Relaxed surfaces of CdAl2O4 (Fd-3m)

Miller indices refer to the conventional cell with roughly a = 8.4 Å. A slab's termination, or an adsorbate's site, needn't be the most stable one. Unless it was free, the lattice is the bulk crystal's, which may come from another functional.

A (100) slab (24 Al, 12 Cd and 48 O atoms), relaxed in r2SCAN:
84
Lattice="8.3761 0 0 0 8.3761 0 0 0 26.9442" pbc="T T F"
Cd 1.047 7.329 7.477
O 8.039 0.337 7.822
O 2.431 5.945 7.822
O 1.82 2.295 8.06
O 0.274 3.987 8.06
O 6.08 6.556 8.064
O 4.39 8.102 8.064
Al 6.198 0.038 8.319
Al 8.339 2.18 8.317
Al 2.131 4.102 8.317
Al 4.272 6.244 8.319
O 6.415 1.965 8.444
O 4.055 4.317 8.444
Cd 3.18 1.087 9.042
Cd 7.291 5.195 9.042
O 6.556 0.122 10.171
O 8.259 1.824 10.17
O 2.211 4.458 10.17
O 3.914 6.16 10.171
Al 6.251 2.129 10.258
Al 4.219 4.153 10.258
O 4.328 2.225 10.489
O 6.142 4.057 10.489
Al 2.079 6.291 10.519
O 0.167 6.456 10.476
O 1.927 8.202 10.476
Al 0.015 8.367 10.519
Cd 1.047 3.141 11.343
Cd 5.235 7.329 11.332
O 6.117 2.265 12.208
O 4.353 4.017 12.208
O 1.91 6.462 12.339
O 0.184 8.196 12.339
Al 4.193 2.085 12.384
Al 6.277 4.197 12.384
Al 2.125 0.014 12.459
Al 8.345 6.268 12.459
O 4.035 0.148 12.613
O 2.267 1.916 12.575
O 8.203 4.366 12.575
O 6.435 6.134 12.613
Cd 7.251 1.047 13.472
Cd 3.219 5.235 13.472
O 4.035 1.946 14.331
O 6.435 4.336 14.331
O 2.267 0.178 14.37
O 8.203 6.104 14.37
Al 2.125 2.08 14.485
Al 8.345 4.202 14.485
Al 4.193 0.009 14.561
O 0.184 2.274 14.605
O 1.91 4.008 14.605
Al 6.277 6.273 14.561
O 4.353 6.453 14.736
O 6.117 8.205 14.736
Cd 5.235 3.141 15.612
Cd 1.047 7.329 15.601
Al 0.015 2.103 16.425
Al 2.079 4.179 16.425
O 1.927 2.268 16.468
O 0.167 4.014 16.468
O 6.142 6.413 16.455
O 4.328 8.245 16.455
Al 4.219 6.317 16.686
Al 6.251 8.341 16.686
O 8.259 0.27 16.774
O 6.556 1.972 16.773
O 3.914 4.31 16.773
O 2.211 6.012 16.774
Cd 3.18 1.007 17.902
Cd 7.291 5.275 17.902
O 6.415 0.129 18.5
O 4.055 6.153 18.5
Al 6.198 2.056 18.625
Al 4.272 4.227 18.625
Al 2.131 6.368 18.627
Al 8.339 8.291 18.627
O 4.39 2.368 18.88
O 6.08 3.914 18.88
O 0.274 6.483 18.884
O 1.82 8.176 18.884
O 8.039 1.757 19.122
O 2.431 4.525 19.122
Cd 1.047 3.141 19.468

A (100) slab (12 Al, 6 Cd and 24 O atoms), relaxed in r2SCAN with the first 14 atoms held:
42
Lattice="5.9228 0 0 0 5.9228 0 0 0 26.0661" pbc="T T F"
O 1.481 1.72 11.378
O 1.481 4.203 11.378
Al 0 2.961 11.547
Al 2.961 2.961 11.547
O 4.442 1.72 11.716
O 4.442 4.203 11.716
Cd 1.481 0 12.594
O 3.2 2.961 13.472
O 5.684 2.961 13.472
Al 4.442 1.481 13.641
Al 4.442 4.442 13.641
O 3.2 0 13.81
O 5.684 0 13.81
Cd 1.481 2.961 14.688
O 4.442 1.097 7.256
O 4.442 4.825 7.256
Al 0.02 0 7.546
Al 2.941 0 7.546
O 1.481 1.225 7.529
O 1.481 4.697 7.529
Cd 4.442 2.961 8.179
O 0.269 0 9.382
O 2.693 0 9.382
Al 1.481 1.522 9.421
Al 1.481 4.401 9.421
O 0.2 2.961 9.619
O 2.761 2.961 9.619
Cd 4.442 0 10.49
O 4.442 1.253 15.613
O 4.442 4.67 15.613
Al 2.993 0 15.693
Al 5.892 0 15.693
O 1.481 1.209 15.881
O 1.481 4.713 15.881
Cd 4.442 2.961 16.938
Al 1.481 1.548 17.68
Al 1.481 4.374 17.68
O 0.259 0 17.769
O 2.702 0 17.769
O 0.324 2.961 18.006
O 2.638 2.961 18.006
Cd 4.442 0 19.023

A (311) slab (20 Al, 10 Cd and 40 O atoms), relaxed in r2SCAN with the first 26 atoms held:
70
Lattice="5.9228 0 0 -2.9614 9.8219 0 0 0 27.0075" pbc="T T F"
O 4.442 3.73 11.182
O 0.239 8.857 11.284
O 2.722 8.857 11.284
Al 4.442 0.446 11.762
O -0.239 1.858 12.241
O 3.2 1.858 12.241
O 1.481 6.985 12.343
O -1.481 6.841 12.649
Cd 1.481 4.911 12.71
Al 4.442 3.125 13.025
Al 0 8.036 13.025
Al 2.961 8.036 13.025
Cd 1.481 1.339 13.341
O 1.481 9.231 13.402
O -1.481 9.087 13.708
O -0.239 4.392 13.809
O 3.2 4.392 13.809
Al -1.481 5.804 14.288
O -0.239 7.215 14.766
O 3.2 7.215 14.766
O 4.442 2.52 14.868
Cd 4.442 0.446 15.235
O 1.481 2.376 15.174
Al 0 3.572 15.551
Al 2.961 3.572 15.551
Al -1.481 8.483 15.551
O 2.882 1.88 7.085
Cd 4.351 3.804 7.4
O -1.468 5.919 7.432
O 1.514 5.901 7.621
Al -0.028 6.901 8.086
Al 3.031 6.934 8.094
Cd 3.873 0.351 8.17
O -1.441 8.137 8.229
Al 1.759 2.494 8.263
O 1.467 8.207 8.533
O 0.258 3.405 8.564
O 2.844 3.723 8.975
Al 1.504 4.979 9.299
O 1.576 1.586 9.806
O 0.263 6.305 9.8
O 2.707 6.382 9.82
O 4.457 1.455 10.037
Cd -1.509 9.235 10.07
Al -0.037 2.631 10.518
Al 2.998 2.702 10.602
Al 1.481 7.614 10.573
O 1.367 3.841 10.853
Cd -1.482 5.786 10.875
O 4.419 4.778 15.948
Cd 1.433 6.798 15.996
O 2.619 0.036 16.108
O 1.485 4.623 16.144
O -2.752 9.677 16.282
Al 1.506 1.267 16.836
O 0.222 2.636 17.28
O 2.719 2.724 17.326
O -1.269 7.855 17.316
Al 1.409 3.985 17.912
O 2.143 7.358 17.948
Al 2.962 8.973 17.949
Cd 4.132 5.824 17.998
Cd 4.426 2.034 18.388
O 1.39 0.247 18.524
Al -0.19 8.849 18.498
O 1.4 9.758 18.491
O 0.086 5.004 18.554
O 2.431 4.974 19.045
Al 1.159 6.318 19.093
O 0.107 7.57 19.665

A (110) slab (32 Al, 16 Cd and 64 O atoms), relaxed in r2SCAN:
112
Lattice="8.3761 0 0 0 11.8456 0 0 0 26.2256" pbc="T T F"
O 1.463 5.676 6.828
O 6.913 6.169 6.828
O 4.452 4.442 7.508
O 3.924 7.404 7.508
Al 6.226 4.846 7.571
Al 2.15 7 7.571
O 4.664 1.562 7.734
O 3.713 10.283 7.734
Al 4.188 0 8.361
Al 3.948 2.989 8.441
Cd 0.852 4.417 8.405
Cd 7.525 7.428 8.405
Al 4.429 8.857 8.441
O 7.038 3.603 8.474
Al 4.188 5.923 8.471
O 1.338 8.243 8.474
Cd 6.802 1.516 8.8
Cd 1.574 10.33 8.8
O 2.27 2.787 8.922
O 6.107 9.058 8.922
O 5.737 5.775 9.265
O 2.639 6.071 9.265
O 2.75 0.244 9.367
O 5.626 11.602 9.367
O 4.741 3.374 10.032
O 3.635 8.471 10.032
Al 1.827 1.552 10.196
Al 6.549 10.293 10.196
O 0.024 1.449 10.35
Al 6.429 4.37 10.316
Al 1.947 7.476 10.316
O 8.352 10.396 10.35
O 8.339 4.488 10.529
O 0.038 7.358 10.529
Cd 5.238 1.483 11.403
Cd 3.187 4.451 11.357
Cd 5.189 7.395 11.357
Cd 3.138 10.363 11.403
O 1.907 2.723 11.649
O 6.469 9.122 11.649
O 1.85 0.229 11.707
O 6.427 5.66 11.742
O 1.949 6.186 11.742
O 6.526 11.617 11.707
Al 0 0 11.754
Al 0.034 3.01 11.793
O 6.579 3.146 11.76
Al 0 5.923 11.759
O 1.797 8.699 11.76
Al 8.343 8.836 11.793
O 0.153 1.516 12.979
O 8.223 10.33 12.979
Al 2.098 1.473 13.078
Al 6.286 4.449 13.147
O 8.24 4.476 13.056
O 0.136 7.37 13.056
Al 2.091 7.396 13.147
Al 6.279 10.372 13.078
O 4.052 1.447 13.17
O 4.341 4.407 13.247
O 4.035 7.439 13.247
O 4.324 10.399 13.17
Al 4.222 2.913 14.432
Al 4.155 8.933 14.432
Al 4.188 0 14.467
O 2.239 0.263 14.483
O 2.391 2.777 14.466
O 6.038 5.694 14.518
Al 4.188 5.923 14.471
O 2.338 6.152 14.518
O 5.985 9.069 14.466
O 6.137 11.583 14.483
O 6.095 3.199 14.576
O 2.281 8.646 14.576
Cd 1.05 4.44 14.822
Cd 7.326 7.406 14.822
Cd 7.375 1.472 14.868
Cd 1.001 10.374 14.868
O 4.15 1.435 15.696
O 4.226 10.41 15.696
Al 2.241 1.553 15.91
O 4.212 4.473 15.876
O 4.164 7.372 15.876
Al 6.135 10.293 15.91
Al 6.015 4.37 16.03
Al 2.361 7.475 16.03
O 0.553 2.548 16.194
O 7.823 9.297 16.194
O 6.938 5.679 16.858
O 1.438 6.167 16.858
O 1.549 0.148 16.961
O 6.828 11.698 16.961
O 6.458 3.136 17.303
O 1.918 8.71 17.303
Cd 2.614 4.407 17.426
Cd 5.762 7.439 17.426
Al 0 0 17.755
Cd 5.04 1.506 17.82
O 2.85 2.32 17.751
Al 8.136 2.934 17.784
Al 0.241 8.912 17.784
O 5.526 9.525 17.751
Cd 3.337 10.34 17.82
Al 0 5.923 17.864
O 0.476 4.361 18.492
O 7.901 7.485 18.492
Al 2.038 1.077 18.655
O 0.264 1.481 18.718
O 8.112 10.364 18.718
Al 6.338 10.768 18.655
O 5.651 0.246 19.398
O 2.725 11.599 19.398

A (331) slab (24 Al, 12 Cd and 48 O atoms), relaxed in r2SCAN with the first 31 atoms held:
84
Lattice="5.9228 0 0 2.9614 12.9085 0 0 0 25.8786" pbc="T T F"
Cd 1.481 3.737 11.033
O 4.442 9.281 11.002
O 7.404 8.953 11.08
O 3.2 2.553 11.312
O 5.684 2.553 11.312
Al 2.961 0.679 11.754
Al 5.923 0.679 11.754
Al 7.404 7.134 11.754
O 3.2 11.714 12.195
O 5.684 11.714 12.195
O 1.481 5.315 12.428
O 4.442 4.986 12.506
Cd 7.404 10.531 12.474
Al 4.442 3.057 12.715
O 4.442 1.129 12.924
O 1.481 0.8 13.001
Cd 4.442 8.492 12.955
O 2.722 7.309 13.234
O 6.162 7.309 13.234
Al 2.961 5.435 13.675
Al 5.923 5.435 13.675
Al 4.442 11.889 13.675
O 3.2 3.561 14.117
O 5.684 3.561 14.117
O 4.442 10.07 14.35
Cd 1.481 2.378 14.396
O 7.404 9.742 14.427
Al 7.404 7.813 14.636
O 1.481 5.884 14.845
Cd 4.442 0.34 14.876
O 4.442 5.556 14.923
Cd 4.442 7.105 7.286
O 4.442 12.035 7.294
O 2.826 5.816 7.545
O 6.058 5.816 7.545
Al 4.442 10.665 8.282
Cd 1.481 1 8.364
Al 2.973 4.262 8.387
Al 5.911 4.262 8.387
O 4.442 8.86 8.439
O 3.072 2.508 8.462
O 5.812 2.508 8.462
O 7.404 8.486 8.552
Al 7.404 6.614 8.711
Cd 7.404 11.98 8.926
O 1.481 4.72 9.21
O 4.442 4.35 9.377
O 3.121 10.747 9.504
O 5.763 10.747 9.504
Al 4.442 2.384 9.822
Al 2.888 8.866 9.818
Al 5.996 8.866 9.818
O 2.714 7.029 10.188
O 6.17 7.029 10.188
O 4.442 0.565 10.403
O 1.481 0.244 10.517
Cd 4.442 6.039 10.758
Al 4.442 11.25 10.9
O 3.201 12.059 15.117
O 5.683 12.059 15.117
Al 4.442 3.809 15.511
Al 3.032 10.198 15.622
Al 5.852 10.198 15.622
O 2.816 8.299 15.942
O 6.068 8.299 15.942
O 4.442 2.005 16.075
O 1.481 1.768 16.457
Al 4.442 12.486 16.681
O 4.442 10.616 16.815
Cd 4.442 7.012 16.853
O 7.404 10.265 16.927
O 3.107 3.881 16.968
O 5.777 3.881 16.968
Cd 1.481 5.407 17.143
Al 7.404 8.47 17.171
Al 3.09 1.975 17.321
Al 5.795 1.975 17.321
O 0.122 0.236 17.734
O 2.84 0.236 17.734
Al 4.442 4.206 18.165
O 7.404 7.195 18.245
Cd 7.404 11.941 18.263
O 4.442 2.447 18.583
O 4.442 5.831 18.575

A (311) slab (40 Al, 20 Cd and 80 O atoms), relaxed in r2SCAN:
140
Lattice="10.2586 0 0 3.4195 11.3413 0 0 0 27.0075" pbc="T T F"
Al 6.731 6.302 7.27
O 5.402 7.291 7.284
O 6.788 1.254 7.541
O 7.069 4.682 7.74
O 8.313 6.842 7.667
O 9.892 9.584 7.696
Cd 8.909 1.846 7.875
O 2.815 6.69 7.955
O 0.651 1.08 8.055
O 1.645 3.927 8.071
Cd 10.956 7.674 8.056
O 3.608 9.633 8.165
Al 4.091 7.918 8.261
Cd 5.862 2.91 8.486
Al 10.287 11.096 8.466
Al 1.894 2.218 8.573
Al 2.889 5.072 8.614
Cd 8.046 8.899 8.601
O 2.963 0.813 8.666
Al 8.579 5.288 8.697
Al 4.97 10.863 8.661
O 9.274 3.617 9.179
O 4.188 4.01 9.192
O 6.152 9.575 9.246
O 8.453 0.19 9.262
O 10.179 5.994 9.309
Al 12.808 10.1 9.72
Al 10.941 4.356 9.84
O 11.698 8.739 9.791
O 4.404 7.768 10.031
O 9.631 10.995 10.177
O 1.737 2.792 10.291
O 2.322 5.151 10.343
Cd 4.13 0.281 10.414
O 7.866 5.444 10.362
O 4.179 10.581 10.382
O 6.855 2.551 10.473
Cd 5.776 6.01 10.515
O 8.826 8.219 10.611
Al 8.38 3.608 10.946
Al 7.587 0.778 10.989
Al 3.388 3.679 11.012
Al 5.413 9.158 10.958
Al 9.414 6.477 11.095
Al 10.402 9.172 11.109
Cd 2.646 7.148 11.202
Cd 0.711 1.193 11.303
O 9.951 4.635 11.396
O 11.724 10.465 11.499
O 9.019 1.907 11.579
O 4.202 2.077 11.655
O 4.96 4.495 11.776
O 6.232 7.671 11.841
O 6.841 10.146 11.837
O 10.904 7.426 11.861
Al 5.886 2.842 12.186
Al 7.812 8.519 12.31
O 7.579 3.634 12.634
O 6.853 1.27 12.655
O 2.812 3.798 12.817
O 8.739 6.913 12.829
O 4.623 9.348 12.763
O 9.492 9.262 12.806
O 1.806 0.947 13.059
O 3.606 6.691 13.125
Cd 11.102 4.433 13.184
Cd 12.924 10.018 13.201
Al 8.461 2.101 13.404
Al 3.333 2.083 13.481
Al 4.274 4.897 13.504
Al 5.216 7.712 13.527
Al 5.984 10.568 13.504
Al 10.346 7.693 13.603
Cd 7.705 5.362 13.824
Cd 9.303 11.118 13.807
O 4.943 3.104 13.883
O 6.743 8.848 13.949
O 3.926 0.446 14.244
O 9.315 0.533 14.201
O 10.068 2.882 14.179
O 5.737 5.997 14.191
O 11.228 6.161 14.373
O 11.954 8.525 14.352
Al 0.736 1.276 14.697
Al 2.663 6.953 14.821
O 7.903 2.368 15.146
O 2.317 2.124 15.167
O 3.589 5.3 15.231
O 5.128 10.99 15.17
O 4.346 7.718 15.352
O 9.789 7.887 15.428
O 10.503 10.671 15.509
O 8.856 5.16 15.611
Cd 7.838 8.602 15.704
Cd 5.903 2.646 15.806
Al 8.405 0.623 15.899
Al 9.394 3.318 15.912
Al 3.136 0.637 16.049
Al 5.161 6.116 15.996
Al 11.221 9.017 16.019
Al 10.427 6.186 16.061
O 9.982 1.576 16.396
Cd 2.773 3.785 16.492
O 11.952 7.243 16.535
O 10.941 4.35 16.646
Cd 4.419 9.514 16.594
O 7.789 10.555 16.626
O 6.227 4.644 16.664
O 6.812 7.003 16.717
O 12.596 10.141 16.831
O 4.144 2.026 16.976
O 7.109 1.055 17.216
Al 7.867 5.438 17.167
Al 9.419 11.036 17.288
O 8.628 3.801 17.699
O 10.355 9.605 17.746
O 2.397 0.22 17.761
O 4.361 5.785 17.815
O 9.534 6.177 17.828
Al 10.228 4.507 18.31
O 5.586 8.981 18.341
Al 6.999 10.273 18.346
Cd 0.503 0.896 18.406
Al 5.66 4.723 18.393
Al 6.655 7.577 18.434
Cd 2.687 6.885 18.521
Al 11.94 10.04 18.542
Al 4.458 1.877 18.746
O 4.941 0.162 18.843
O 6.904 5.868 18.936
Cd 7.851 2.121 18.951
O 7.898 8.715 18.953
O 5.734 3.105 19.053
Cd 9.899 7.949 19.132
O 8.915 0.211 19.311
O 10.494 2.953 19.341
O 11.738 5.113 19.268
O 12.02 8.541 19.466
O 3.147 2.504 19.723
Al 1.818 3.493 19.737
